Relaxed crystal structures

LaAuZnAs2 (P3m1), relaxed in r2SCAN+rVV10:
{"group": "P3m1", "cell": {"a": 4.32, "c": 6.937}, "sites": [["La", "1a", 0, 0, 0], ["Au", "1b", "1/3", "2/3", 0.3251], ["Zn", "1c", "2/3", "1/3", 0.6176], ["As", "1b", "1/3", "2/3", 0.7327], ["As", "1c", "2/3", "1/3", 0.2506]]}

YCuZnAs2 (P3m1), relaxed in r2SCAN+rVV10:
{"group": "P3m1", "cell": {"a": 4.076, "c": 6.688}, "sites": [["Y", "1a", 0, 0, 0], ["Cu", "1b", "1/3", "2/3", 0.3441], ["Zn", "1c", "2/3", "1/3", 0.6064], ["As", "1b", "1/3", "2/3", 0.7314], ["As", "1c", "2/3", "1/3", 0.2379]]}

LuMgCuAs2 (P3m1), relaxed in r2SCAN+rVV10:
{"group": "P3m1", "cell": {"a": 4.095, "c": 6.765}, "sites": [["Lu", "1a", 0, 0, 0], ["Mg", "1b", "1/3", "2/3", 0.4009], ["Cu", "1c", "2/3", "1/3", 0.6683], ["As", "1b", "1/3", "2/3", 0.7767], ["As", "1c", "2/3", "1/3", 0.2521]]}

LaCuCdAs2 (P3m1), relaxed in r2SCAN+rVV10:
{"group": "P3m1", "cell": {"a": 4.275, "c": 7.218}, "sites": [["La", "1a", 0, 0, 0], ["Cu", "1b", "1/3", "2/3", 0.3066], ["Cd", "1c", "2/3", "1/3", 0.6075], ["As", "1b", "1/3", "2/3", 0.7492], ["As", "1c", "2/3", "1/3", 0.2448]]}

LaCuZnAs2 (P3m1), relaxed in r2SCAN+rVV10:
{"group": "P3m1", "cell": {"a": 4.175, "c": 6.917}, "sites": [["La", "1a", 0, 0, 0], ["Cu", "1b", "1/3", "2/3", 0.3438], ["Zn", "1c", "2/3", "1/3", 0.6099], ["As", "1b", "1/3", "2/3", 0.7195], ["As", "1c", "2/3", "1/3", 0.253]]}

LaAuZnAs2 (Cm), relaxed in r2SCAN+rVV10:
{"group": "Cm", "cell": {"a": 7.505, "b": 4.299, "c": 6.915, "beta": 94.42}, "sites": [["La", "2a", 0, 0, 0], ["Au", "2a", 0.3671, 0, 0.3372], ["Zn", "2a", 0.6406, 0, 0.6173], ["As", "2a", 0.3091, 0, 0.7286], ["As", "2a", 0.6894, 0, 0.2465]]}
